Relaxed structures from a DFT study of HN(CH3)2 adsorbed on Al-terminated RuAl(100)

They can include metastable forms and reference structures, such as a clean host or a free molecule. Learned potentials proposed many of the starting structures, and made any amorphous part.

A slab (Al48C2H7NRu36), relaxed in rev-vdW-DF2 with the first 48 atoms held:
94
Lattice="10.7907 0 0 -4.1503 9.9606 0 0 0 25" pbc="T T F"
Al 0 0 6
Al 4.15 0.83 6
Al 8.3 1.66 6
Al 1.66 2.49 6
Al 5.81 3.32 6
Al -0.83 4.15 6
Al 3.32 4.98 6
Al 7.471 5.81 6
Al 0.83 6.64 6
Al 4.98 7.471 6
Al -1.66 8.3 6
Al 2.49 9.131 6
Ru 2.075 0.415 7.496
Ru 6.225 1.245 7.496
Ru -0.415 2.075 7.496
Ru 3.735 2.905 7.496
Ru 7.886 3.735 7.496
Ru 1.245 4.565 7.496
Ru 5.395 5.395 7.496
Ru -1.245 6.225 7.496
Ru 2.905 7.056 7.496
Ru 7.055 7.886 7.496
Ru 0.415 8.716 7.496
Ru 4.565 9.546 7.496
Al 0 0 8.993
Al 4.15 0.83 8.993
Al 8.3 1.66 8.993
Al 1.66 2.49 8.993
Al 5.81 3.32 8.993
Al -0.83 4.15 8.993
Al 3.32 4.98 8.993
Al 7.471 5.81 8.993
Al 0.83 6.64 8.993
Al 4.98 7.471 8.993
Al -1.66 8.3 8.993
Al 2.49 9.131 8.993
Ru 2.075 0.415 10.489
Ru 6.225 1.245 10.489
Ru -0.415 2.075 10.489
Ru 3.735 2.905 10.489
Ru 7.886 3.735 10.489
Ru 1.245 4.565 10.489
Ru 5.395 5.395 10.489
Ru -1.245 6.225 10.489
Ru 2.905 7.056 10.489
Ru 7.055 7.886 10.489
Ru 0.415 8.716 10.489
Ru 4.565 9.546 10.489
Al 4.146 0.823 11.97
Al 8.302 1.658 11.96
Al 1.662 2.48 11.966
Al 5.81 3.32 11.961
Al -0.833 4.162 11.966
Al 3.318 4.981 11.961
Al 7.474 5.818 11.971
Al 0.825 6.645 11.97
Al 4.993 7.474 11.969
Al -1.66 8.301 11.988
Al 2.479 9.127 11.968
Al -4.145 9.955 11.97
Ru 6.23 1.248 13.521
Ru -0.419 2.082 13.517
Ru 3.736 2.91 13.521
Ru 7.883 3.729 13.517
Ru 1.247 4.56 13.52
Ru 5.39 5.393 13.519
Ru 2.915 7.056 13.523
Ru 4.557 9.545 13.521
Ru 2.075 0.399 13.553
Ru -1.249 6.241 13.553
Ru 7.07 7.89 13.562
Ru 0.403 8.712 13.561
Al 10.773 0.013 14.78
Al 4.159 0.843 14.775
Al 8.302 1.66 14.79
Al 1.66 2.482 14.778
Al 5.81 3.321 14.789
Al -0.834 4.158 14.779
Al 3.318 4.981 14.79
Al 7.461 5.794 14.779
Al 0.845 6.631 14.775
Al 4.991 7.472 14.791
Al 2.482 9.13 14.788
Al -1.643 8.304 14.946
H -2.837 8.069 17.108
N -1.825 8.269 17.073
H 1.969 0.382 17.291
H -1.368 6.215 17.292
H -0.026 7.335 17.646
H -0.515 9.814 17.65
C -1.109 7.173 17.761
C -1.58 9.555 17.762
H -1.358 7.148 18.835
H -1.822 9.483 18.835

A slab (Al48C2H7NRu36), relaxed in rev-vdW-DF2 with the first 48 atoms held:
94
Lattice="10.7907 0 0 -4.1503 9.9606 0 0 0 25" pbc="T T F"
Al 0 0 6
Al 4.15 0.83 6
Al 8.3 1.66 6
Al 1.66 2.49 6
Al 5.81 3.32 6
Al -0.83 4.15 6
Al 3.32 4.98 6
Al 7.471 5.81 6
Al 0.83 6.64 6
Al 4.98 7.471 6
Al -1.66 8.3 6
Al 2.49 9.131 6
Ru 2.075 0.415 7.496
Ru 6.225 1.245 7.496
Ru -0.415 2.075 7.496
Ru 3.735 2.905 7.496
Ru 7.886 3.735 7.496
Ru 1.245 4.565 7.496
Ru 5.395 5.395 7.496
Ru -1.245 6.225 7.496
Ru 2.905 7.056 7.496
Ru 7.055 7.886 7.496
Ru 0.415 8.716 7.496
Ru 4.565 9.546 7.496
Al 0 0 8.993
Al 4.15 0.83 8.993
Al 8.3 1.66 8.993
Al 1.66 2.49 8.993
Al 5.81 3.32 8.993
Al -0.83 4.15 8.993
Al 3.32 4.98 8.993
Al 7.471 5.81 8.993
Al 0.83 6.64 8.993
Al 4.98 7.471 8.993
Al -1.66 8.3 8.993
Al 2.49 9.131 8.993
Ru 2.075 0.415 10.489
Ru 6.225 1.245 10.489
Ru -0.415 2.075 10.489
Ru 3.735 2.905 10.489
Ru 7.886 3.735 10.489
Ru 1.245 4.565 10.489
Ru 5.395 5.395 10.489
Ru -1.245 6.225 10.489
Ru 2.905 7.056 10.489
Ru 7.055 7.886 10.489
Ru 0.415 8.716 10.489
Ru 4.565 9.546 10.489
Al -0.002 0.011 11.966
Al 4.149 0.832 11.96
Al 8.305 1.668 11.97
Al 1.655 2.496 11.97
Al 5.821 3.323 11.968
Al -0.83 4.15 11.988
Al 3.308 4.977 11.969
Al 7.475 5.805 11.97
Al 0.826 6.632 11.971
Al 4.983 7.469 11.961
Al -1.658 8.289 11.966
Al 2.491 9.131 11.961
Ru 2.079 0.408 13.516
Ru 6.22 1.242 13.52
Ru 3.744 2.905 13.521
Ru 5.385 5.395 13.523
Ru 2.91 7.058 13.519
Ru 7.053 7.891 13.52
Ru 0.417 8.721 13.518
Ru 4.564 9.541 13.521
Ru -0.415 2.091 13.553
Ru 7.898 3.739 13.56
Ru 1.23 4.561 13.563
Ru -1.242 6.21 13.552
Al 0 0.008 14.778
Al 4.148 0.831 14.79
Al 8.291 1.647 14.774
Al 1.677 2.477 14.781
Al 5.818 3.321 14.788
Al 3.309 4.979 14.791
Al 7.455 5.82 14.775
Al 0.839 6.657 14.779
Al 4.982 7.47 14.79
Al -1.657 8.293 14.778
Al 2.49 9.13 14.789
Al -0.848 4.147 14.945
N -0.668 4.18 17.072
H 0.346 4.364 17.109
H -0.345 2.101 17.29
H -1.095 6.24 17.291
H 8.788 2.656 17.647
H 8.337 5.141 17.644
C -0.935 2.898 17.761
C -1.368 5.287 17.76
H -0.693 2.965 18.834
H -1.12 5.307 18.834
